Relaxed structures: Al0.0625Ga0.9375Sb/In0.0625Al0.9375As on In0.5625Ga0.4375As(110)

Each layer is strained to the substrate's lattice, and an alloy is one quasirandom cell.

Bulk Al0.0625Ga0.9375Sb, strained in its (110) plane (Al0.0625Ga0.9375Sb), relaxed in r2SCAN+rVV10:
{"group": "Pmm2", "cell": {"a": 8.338, "b": 8.847, "c": 11.792}, "sites": [["Al", "1b", 0, 0.5, 0.997], ["Ga", "1a", 0, 0, 0.4974], ["Ga", "1a", 0, 0, 0.9977], ["Ga", "1b", 0, 0.5, 0.4975], ["Ga", "1c", 0.5, 0, 0.4974], ["Ga", "1c", 0.5, 0, 0.9975], ["Ga", "1d", 0.5, 0.5, 0.4976], ["Ga", "1d", 0.5, 0.5, 0.9978], ["Ga", "4i", 0.2503, 0.2495, 0.7472], ["Ga", "4i", 0.2503, 0.2498, 0.2479], ["Sb", "2e", 0.2501, 0, 0.1275], ["Sb", "2e", 0.2503, 0, 0.627], ["Sb", "2f", 0.25, 0.5, 0.6275], ["Sb", "2f", 0.2506, 0.5, 0.1282], ["Sb", "2g", 0, 0.2485, 0.8769], ["Sb", "2g", 0, 0.25, 0.3775], ["Sb", "2h", 0.5, 0.2497, 0.3778], ["Sb", "2h", 0.5, 0.25, 0.8775]]}

A superlattice of the two layers (32 Al, 32 As, 30 Ga, 2 In and 32 Sb atoms), relaxed in r2SCAN:
128
Lattice="8.3382 0 0 0 11.792 0 0 0 33.4975" pbc="T T T"
Al 0 0.113 1.04
Ga 4.169 0.091 1.035
Ga 0 5.994 1.033
Ga 4.169 5.997 1.038
Sb 2.086 4.428 1.086
Sb 6.252 4.428 1.086
Sb 2.083 10.317 1.085
Sb 6.255 10.317 1.085
Sb 0 1.507 3.291
Sb 4.169 1.498 3.274
Ga 2.087 3.049 3.32
Ga 6.251 3.049 3.32
Sb 0 7.393 3.275
Sb 4.169 7.393 3.279
Ga 2.086 8.936 3.317
Ga 6.252 8.936 3.317
Ga 0 0.089 5.497
Ga 4.169 0.09 5.5
Sb 2.088 4.456 5.529
Sb 6.25 4.456 5.529
Ga 0 5.985 5.5
Ga 4.169 5.987 5.498
Sb 2.084 10.346 5.528
Sb 6.254 10.346 5.528
Sb 0 1.51 7.698
Sb 4.169 1.499 7.723
Ga 2.088 3.039 7.738
Ga 6.25 3.039 7.738
Sb 0 7.394 7.723
Sb 4.169 7.391 7.716
Ga 2.087 8.924 7.738
Ga 6.251 8.923 7.738
Al 0 0.088 9.916
Ga 4.169 0.08 9.939
Ga 0 5.982 9.943
Ga 4.169 5.982 9.934
Sb 2.085 4.447 9.959
Sb 6.253 4.447 9.959
Sb 2.089 10.334 9.955
Sb 6.25 10.334 9.955
Sb 0 1.498 12.138
Sb 4.169 7.405 12.14
Sb 4.169 1.493 12.156
Ga 2.086 3.03 12.178
Ga 6.253 3.03 12.178
Sb 0 7.397 12.158
Ga 2.084 8.933 12.181
Ga 6.254 8.933 12.181
Ga 0 0.087 14.337
Ga 4.169 5.986 14.333
Ga 4.169 0.094 14.377
Sb 2.092 4.449 14.392
Sb 6.247 4.449 14.392
Ga 0 5.986 14.372
Sb 2.087 10.336 14.412
Sb 6.251 10.336 14.412
Sb 0 1.557 16.496
Sb 4.169 1.472 16.615
Ga 2.106 3.07 16.643
Ga 6.232 3.07 16.643
Sb 4.169 7.322 16.579
Sb 0 7.363 16.609
Ga 2.105 8.903 16.634
Ga 6.233 8.903 16.634
As 2.085 4.407 18.723
As 6.253 4.407 18.723
As 2.183 10.213 18.711
As 6.156 10.213 18.711
In 0 11.682 18.711
Al 0 5.79 18.758
Al 4.169 5.786 18.755
Al 4.169 11.681 18.759
As 4.169 1.447 20.687
Al 2.095 2.886 20.679
Al 6.243 2.886 20.679
As 0 7.342 20.687
As 4.169 7.32 20.698
Al 2.099 8.74 20.681
Al 6.24 8.74 20.681
As 0 1.526 20.761
As 2.094 4.41 22.636
As 6.245 4.41 22.636
As 2.082 10.289 22.633
As 6.256 10.289 22.633
Al 0 11.735 22.648
Al 0 5.83 22.652
Al 4.169 5.819 22.652
Al 4.169 11.723 22.651
As 0 1.523 24.542
As 4.169 1.444 24.622
Al 2.096 2.902 24.6
Al 6.242 2.902 24.6
As 0 7.34 24.621
As 4.169 7.315 24.611
Al 2.1 8.753 24.591
Al 6.238 8.753 24.591
As 2.085 4.393 26.585
As 6.253 4.393 26.585
Al 0 5.829 26.592
Al 4.169 5.824 26.596
As 2.188 10.198 26.584
As 6.15 10.198 26.584
In 0 11.702 26.614
Al 4.169 11.722 26.593
As 4.169 1.447 28.566
Al 2.098 2.905 28.571
Al 6.24 2.905 28.571
As 0 7.335 28.568
As 4.169 7.304 28.592
Al 2.102 8.744 28.571
Al 6.236 8.744 28.571
As 0 1.531 28.686
As 2.09 4.409 30.534
As 6.248 4.409 30.534
Al 0 5.818 30.539
As 2.083 10.294 30.51
As 6.255 10.294 30.51
Al 4.169 11.711 30.53
Al 4.169 5.812 30.564
Al 0 11.717 30.563
Al 2.088 2.845 32.446
Al 6.25 2.845 32.446
Al 2.085 8.745 32.442
Al 6.253 8.745 32.442
As 0 1.467 32.496
As 4.169 1.457 32.472
As 0 7.362 32.473
As 4.169 7.368 32.482
